Relaxed surfaces of InZr27Pb4Ba4 (P4/mmm)

Miller indices refer to the conventional cell with roughly a = 4.6 Å, c = 46.6 Å. A slab's termination, or an adsorbate's site, needn't be the most stable one. Unless it was free, the lattice is the bulk crystal's, which may come from another functional.

A (001) slab with Ba2InPb2Zr13 beyond the crystal's formula (Ba6In2Pb6Zr40), relaxed in r2SCAN:
54
Lattice="4.5596 0 0 0 4.5596 0 0 0 82.7079" pbc="T T F"
Ba 2.28 2.28 7.895
Pb 0 0 9.187
Zr 2.28 0 11.374
Zr 0 2.28 11.374
Zr 0 0 13.573
Zr 2.28 2.28 13.574
Zr 2.28 0 15.826
Zr 0 2.28 15.826
In 0 0 18.061
Zr 2.28 2.28 18.061
Zr 2.28 0 20.296
Zr 0 2.28 20.296
Zr 0 0 22.549
Zr 2.28 2.28 22.548
Zr 2.28 0 24.746
Zr 0 2.28 24.746
Pb 0 0 26.956
Ba 2.28 2.28 28.204
Ba 0 0 31.192
Pb 2.28 2.28 32.442
Zr 2.28 0 34.637
Zr 0 2.28 34.637
Zr 0 0 36.838
Zr 2.28 2.28 36.857
Zr 2.28 0 39.101
Zr 0 2.28 39.101
Zr 0 0 41.354
Zr 2.28 2.28 41.354
Zr 2.28 0 43.607
Zr 0 2.28 43.607
Zr 0 0 45.87
Zr 2.28 2.28 45.851
Zr 2.28 0 48.071
Zr 0 2.28 48.071
Pb 2.28 2.28 50.266
Ba 0 0 51.516
Ba 2.28 2.28 54.504
Pb 0 0 55.752
Zr 2.28 0 57.962
Zr 0 2.28 57.962
Zr 0 0 60.159
Zr 2.28 2.28 60.159
Zr 2.28 0 62.412
Zr 0 2.28 62.412
In 0 0 64.647
Zr 2.28 2.28 64.647
Zr 2.28 0 66.882
Zr 0 2.28 66.882
Zr 0 0 69.135
Zr 2.28 2.28 69.134
Zr 2.28 0 71.334
Zr 0 2.28 71.334
Pb 0 0 73.521
Ba 2.28 2.28 74.813
